Relaxed surfaces of Rh3Ni2Pt10Ag3 (P-3m1)

Miller indices refer to the conventional cell with roughly a = 5.5 Å, c = 20.3 Å. A slab's termination, or an adsorbate's site, needn't be the most stable one. Unless it was free, the lattice is the bulk crystal's, which may come from another functional.

A (0001) slab (6 Ag, 4 Ni, 20 Pt and 6 Rh atoms, net moment 12.4 μB), relaxed in r2SCAN:
36
Lattice="5.4991 0 0 -2.7496 4.7624 0 0 0 32.5768" pbc="T T F"
Ag 0 1.592 7.15
Ag -1.371 3.967 7.15
Ag 1.371 3.967 7.15
Rh 2.75 1.587 7.445
Pt 0 0 9.558
Pt -1.366 2.386 9.625
Pt 1.366 2.386 9.625
Pt 0 4.752 9.625
Pt 1.383 0.799 11.915
Pt 4.116 0.799 11.915
Ni 0 3.175 11.87
Pt 2.75 3.165 11.915
Pt 0 1.601 14.112
Ni 2.75 1.587 14.083
Pt -1.363 3.962 14.112
Pt 1.363 3.962 14.112
Rh 0 0 16.288
Rh 2.75 0 16.288
Rh -1.375 2.381 16.288
Rh 1.375 2.381 16.288
Pt 1.387 0.801 18.464
Pt 4.113 0.801 18.464
Ni 0 3.175 18.494
Pt 2.75 3.161 18.464
Pt 0 1.597 20.662
Ni 2.75 1.587 20.707
Pt -1.367 3.964 20.662
Pt 1.367 3.964 20.662
Pt 0 0 23.019
Pt 2.75 0.01 22.952
Pt 1.383 2.376 22.952
Pt 4.116 2.376 22.952
Rh 0 3.175 25.132
Ag 1.378 0.796 25.426
Ag 4.121 0.796 25.426
Ag 2.75 3.171 25.426
